Relaxed point defects in Ta7C9Nb2Na (P4/mmm)

Each is one defect in a periodic cell, named by the atoms that it adds and removes. Nearby atoms may have rearranged, and its site needn't be the most stable one. Unless it was free, the lattice is the bulk crystal's, which may come from another functional.

One interstitial He atom (C45HeNa5Nb10Ta35), relaxed in r2SCAN with the lattice free:
96
Lattice="-3.153 -6.3061 -0.0002 9.4591 3.153 0.0004 18.9192 6.3061 23.1115" pbc="T T T"
C 0.014 -3.173 2.227
C 3.167 -3.172 2.227
Ta 1.591 -1.596 2.168
Ta 4.744 -1.596 2.17
Ta 7.897 -1.595 2.17
C 3.167 -0.019 2.227
C 6.32 -0.019 2.226
Ta 4.743 1.556 2.17
Ta 7.896 1.558 2.17
C 9.473 3.134 2.228
C 4.746 -1.595 4.418
C 7.896 -1.594 4.418
C 4.745 1.555 4.418
C 7.895 1.556 4.418
C 11.05 1.557 4.418
Ta 3.166 -3.17 4.461
Ta 3.164 -0.02 4.461
Ta 6.32 -0.019 4.462
Ta 9.476 -0.018 4.461
Ta 9.474 3.131 4.461
Ta 4.72 -1.608 6.642
Ta 7.909 -1.619 6.642
Ta 11.038 -1.572 6.643
Ta 7.92 1.569 6.642
Ta 11.05 1.557 6.649
C 3.165 -3.18 6.679
C 6.32 -0.019 6.662
C 9.465 -0.017 6.679
C 9.475 3.142 6.68
C 12.634 3.132 6.68
Nb 6.32 -0.019 8.722
Nb 9.46 -0.011 8.782
Nb 12.618 -0.032 8.782
Nb 9.481 3.147 8.782
Nb 12.639 3.126 8.783
C 7.888 -1.586 8.976
C 7.887 1.549 8.976
C 11.049 1.557 8.972
C 14.212 1.566 8.976
C 14.211 4.701 8.976
Na 7.972 -1.724 11.53
Na 10.975 -1.467 11.53
Na 14.074 1.483 11.53
Na 11.05 1.556 11.532
He 15.779 3.129 11.535
Na 17.485 4.786 11.531
C 11.051 1.558 14.091
C 14.213 1.567 14.086
C 17.348 1.567 14.087
C 14.213 4.702 14.086
C 17.348 4.702 14.087
Nb 12.619 -0.032 14.281
Nb 12.64 3.126 14.281
Nb 15.78 3.134 14.341
Nb 18.92 3.142 14.282
Nb 18.942 6.3 14.282
Ta 11.039 -1.572 16.42
C 12.625 -0.027 16.384
Ta 14.181 1.545 16.421
Ta 17.369 1.534 16.421
C 15.78 3.134 16.401
C 18.926 3.136 16.384
Ta 17.38 4.723 16.421
Ta 20.51 4.71 16.414
C 18.935 6.295 16.384
C 22.094 6.285 16.384
C 14.206 1.558 18.646
C 17.356 1.56 18.646
Ta 15.78 3.134 18.601
Ta 18.936 3.135 18.602
Ta 22.085 3.137 18.602
C 17.355 4.71 18.646
C 20.51 4.711 18.646
Ta 18.934 6.284 18.602
Ta 22.084 6.286 18.602
C 23.664 7.861 18.646
C 18.933 3.134 20.836
C 22.087 3.134 20.836
C 18.933 6.287 20.836
C 22.086 6.287 20.836
C 25.239 6.287 20.838
Ta 17.357 1.558 20.894
Ta 17.356 4.711 20.894
Ta 20.51 4.71 20.897
Ta 23.663 4.71 20.894
Ta 23.662 7.863 20.894
C 17.357 1.557 23.087
Ta 18.931 3.133 23.088
Ta 22.087 3.132 23.088
C 20.51 4.71 23.088
C 23.662 4.71 23.088
Ta 18.933 6.289 23.088
Ta 22.089 6.288 23.088
Ta 25.239 6.287 23.088
C 23.662 7.864 23.088
C 26.817 7.864 23.088
